Relaxed structures from a DFT study of F on O's site in a stack of amorphous HfO2 between Ti3AlC(001) electrodes

They can include metastable forms and reference structures, such as a clean host or a free molecule. Learned potentials proposed many of the starting structures, and made any amorphous part.

A periodic cell (Al24C16FHf63O125Ti56, net moment 0.8 μB), relaxed in r2SCAN:
285
Lattice="11.7866 0 0 0 11.7866 0 0.6227 -0.4848 26.7096" pbc="T T T"
Al 10.184 2.443 0.032
Ti 1.804 8.117 0.001
Al 7.425 11.063 0.01
Al 4.384 2.125 0.069
Al 1.63 10.845 0.062
Al 7.398 5.124 0.233
Al 4.533 7.972 0.169
Ti 0.051 6.649 1.809
Ti 8.936 9.576 1.765
Ti 5.931 0.695 1.942
Ti 8.92 0.79 1.929
Ti 0.047 3.69 1.93
Ti 2.968 3.659 1.859
Ti 8.966 6.691 1.936
Ti 2.977 0.662 2.045
C 1.525 2.177 1.987
C 4.473 5.111 2.031
C 10.36 5.172 1.956
Ti 2.96 6.532 2.024
C 7.455 8.091 1.96
Ti 0.087 9.579 1.975
Ti 5.985 9.555 1.998
C 4.466 10.991 1.976
C 10.375 11.049 1.984
C 7.399 2.2 2.059
Ti 5.905 3.617 2.141
Ti 8.869 3.705 2.124
C 1.538 8.069 2.074
Ti 0.061 0.715 2.208
Ti 5.976 6.591 2.197
Ti 3.056 9.482 2.202
Al 10.386 8.104 4.042
Ti 7.533 8.232 4.042
Al 4.459 2.15 4.102
Ti 7.379 2.053 4.128
Al 10.344 2.224 4.093
Ti 1.583 2.318 4.067
Ti 4.324 5.018 4.112
Al 1.507 5.109 4.093
Al 7.454 5.113 4.093
Ti 10.508 5.226 4.06
Ti 1.426 7.915 4.119
Al 4.492 8.043 4.092
Al 1.52 11.008 4.096
Al 7.428 11.042 4.078
Ti 10.231 10.984 4.072
Ti 4.609 11.074 4.084
Ti 11.776 0.776 6.046
Ti 5.958 6.585 5.969
Ti 8.916 6.638 6.042
Ti 3.033 9.505 6.002
Ti 2.988 0.691 6.131
C 1.516 2.181 6.105
Ti 8.93 3.624 6.136
C 10.371 5.154 6.128
C 7.41 8.081 6.11
Ti 11.817 9.548 6.112
C 10.359 11.054 6.147
C 7.4 2.175 6.203
Ti 5.933 3.623 6.156
C 4.479 5.106 6.2
Ti 2.967 6.53 6.197
C 1.534 8.076 6.193
Ti 5.973 9.573 6.219
C 4.462 10.995 6.169
Ti 5.907 0.704 6.332
Ti 8.86 0.708 6.322
Ti 3.059 3.573 6.338
Ti 11.87 3.7 6.301
Ti 8.867 9.586 6.251
Ti 11.855 6.609 6.388
Al 7.434 5.199 7.945
Al 4.545 7.918 7.963
Al 10.278 8.086 8.049
Al 1.47 11.059 7.954
Al 1.669 5.093 8.103
Al 7.358 11.055 8.13
Al 4.396 2.002 8.214
Ti 1.49 2.054 8.16
Al 10.36 2.223 8.202
Ti 10.147 5.201 8.194
Ti 7.411 7.919 8.201
Ti 1.777 8.452 8.215
Ti 7.385 2.395 8.28
Ti 4.829 5.044 8.294
Ti 4.174 10.849 8.267
Ti 10.379 10.929 8.259
O 1.605 5.287 9.925
Hf 11.905 6.898 9.931
O 4.05 1.222 9.953
O 10.498 2.607 10.04
F 6.841 11.23 9.999
O 1.217 2.234 10.096
O 10.617 5.315 10.1
O 4.285 10.187 10.142
Hf 3.353 6.58 10.173
O 10.204 10.766 10.236
O 7.262 2.408 10.287
O 7.375 8.104 10.259
O 4.713 4.956 10.592
O 1.846 8.061 10.561
Hf 6.557 6.143 10.733
Hf 11.24 0.678 10.833
Hf 9.337 8.953 10.775
Hf 11.981 3.938 10.852
O 1.359 -0.192 10.971
Hf 5.846 1.171 11.108
Hf 2.505 9.964 11.094
O 4.976 7.523 11.158
Hf 5.916 9.465 11.155
O 8.229 5.196 11.423
O 10.946 7.928 11.428
Hf 2.639 1.607 11.453
Hf 8.623 3.082 11.726
O 9.536 1.29 11.811
O 0.346 5.822 12.002
O 8.06 10.093 11.998
O 4.54 2.462 12.13
O 2.114 3.604 12.118
O 5.494 11.231 12.169
O 10.491 3.925 12.367
Hf 10.011 6.017 12.448
O 3.029 6.35 12.544
O 8.733 7.638 12.508
O 7.186 1.197 12.647
O 0.787 1.607 12.612
Hf 4.037 4.405 12.571
O 3.796 9.273 12.628
O 3.011 -0.009 12.735
O 10.992 11.367 12.67
O 1.197 9.525 12.789
Hf 1.055 7.501 12.944
Hf 8.972 -0.176 13.037
O 6.204 8.608 12.962
O 5.657 5.662 13.073
O 7.542 3.539 13.339
Hf 4.559 7.539 13.471
Hf 1.039 11.447 13.506
O 11.169 7.055 13.999
Hf 7.912 8.703 13.974
Hf 4.573 10.876 13.962
Hf 1.085 3.095 14.072
O 9.588 9.921 14.234
O 9.131 5.546 14.363
Hf 6.815 1.908 14.547
O 3.026 4.038 14.471
O 6.902 10.604 14.543
O 8.745 1.047 14.615
Hf 7.001 5.044 14.649
O 2.086 7.62 14.702
O 4.882 0.98 14.755
O 11.26 2.364 14.803
O 5.504 3.505 14.884
O 2.094 1.595 15.028
O 6.932 7.203 15.01
O 4.638 9.019 15.107
O 2.72 10.75 15.169
O 0.737 4.952 15.263
O 11.998 11.152 15.326
O 4.328 6.57 15.368
Hf 10.671 5.899 15.668
Hf 3.865 2.568 15.786
O 8.012 3.218 15.802
Hf 2.574 5.695 15.886
Hf 10.616 9.818 15.942
Hf 9.848 1.989 16.044
Hf 2.824 8.904 16.096
O 8.615 8.99 16.333
Hf 7.575 10.839 16.432
O 9.578 -0.273 16.545
O 6.815 0.921 16.489
O 10.285 4.017 16.64
O 11.131 7.844 16.628
O 6.623 5.24 16.709
Hf 5.789 7.549 16.71
Hf 1.684 0.11 16.794
O 3.494 4.343 16.994
O 9.191 6.28 17.043
O 6.165 9.671 17.231
O 2.009 7.116 17.32
O 1.357 9.834 17.25
O 11.54 1.062 17.365
O 2.261 2.083 17.444
Hf 8.432 4.434 17.433
O 4.941 2.388 17.613
O 3.663 -0.175 17.661
O 3.967 8.706 17.825
O 8.989 1.917 18.029
O 4.751 6.396 17.982
Hf 9.121 8.006 18.126
O 10.456 9.767 18.135
O 7.137 7.421 18.286
Hf 6.923 1.498 18.391
Hf 5.063 4.425 18.401
Hf 0.482 8.361 18.392
O 7.888 11.418 18.509
Hf 9.929 0.027 18.601
Hf 0.577 2.448 18.719
O 7.022 3.527 18.725
Hf 4.937 10.346 18.719
O 1.658 0.311 19.137
Hf 3.531 1.482 19.056
O 11.825 4.311 19.106
O 8.954 4.989 19.326
Hf 3.342 7.13 19.281
O 10.731 7.258 19.375
O 5.446 0.502 19.494
O 10.893 1.563 19.828
O 3.539 5.199 19.786
O 1.481 7.44 19.88
O 2.055 2.753 20.014
O 8.515 8.567 19.999
O 4.806 2.993 20.103
O 6.096 5.358 20.124
O 0.485 9.704 20.052
Hf 10.685 5.347 20.245
O 6.21 9.591 20.181
Hf 6.75 7.392 20.305
O 3.582 9.981 20.264
O 9.393 -0.364 20.65
Hf 7.662 4.096 20.694
O 4.699 7.631 20.693
O 7.663 1.92 20.752
Hf 1.863 10.995 20.932
O 3.46 0.884 21.12
Hf 9.639 1.541 21.337
O 9.68 3.688 21.435
O 8.075 6.129 21.439
Hf 8.038 10.023 21.354
Hf 4.523 4.792 21.546
Hf 11.632 8.359 21.49
Hf 5.369 1.53 21.588
O 0.842 0.75 21.814
O 11.313 6.244 21.915
Hf 4.837 9.47 21.933
Hf 1.912 2.456 21.99
O 6.183 11.321 22.068
O 6.272 3.499 22.214
O 6.874 8.409 22.265
O 9.832 8.891 22.26
O 3.735 3.142 22.503
O 0.574 3.847 22.6
O 3.047 5.646 22.62
O 1.376 7.717 22.555
O 0.656 10.109 22.595
O 5.659 6.047 22.826
O 3.206 10.565 22.752
O 10.518 1.664 23.095
Hf 7.509 6.606 23.308
O 8.361 10.698 23.277
Hf 1.116 5.832 23.407
O 4.029 8.264 23.354
Hf 10.408 3.813 23.565
O 5.138 1.352 23.66
O 8.405 4.627 23.657
Hf 12.085 0.214 23.77
O 2.168 1.53 23.9
Hf 2.086 9.021 23.913
Hf 6.886 -0.092 24.179
Hf 6.839 3.5 24.286
Hf 4.155 6.438 24.289
Hf 9.677 9.262 24.282
Hf 3.657 -0.024 24.596
O 7.724 1.747 24.598
O 4.988 4.444 24.641
O 11.289 5.308 24.585
O 5.299 10.525 24.563
Hf 3.556 2.989 24.718
O 8.435 7.683 24.684
O 11.37 8.241 24.736
O 10.696 10.921 24.673
O 2.195 7.091 24.799
O 2.234 4.531 24.853
O 1.737 10.89 24.899
O 10.333 3.08 25.366
O 11.947 1.021 25.676
Ti 10.919 4.678 26.541
Al 11.215 7.764 26.512
Ti 7.886 7.472 26.586
Ti 5.139 10.255 26.593
Ti 11.114 10.985 26.646
Ti 1.82 1.515 26.655
Ti 7.948 1.796 26.689
Al 2.091 4.601 26.696
Ti 5.384 4.699 26.671
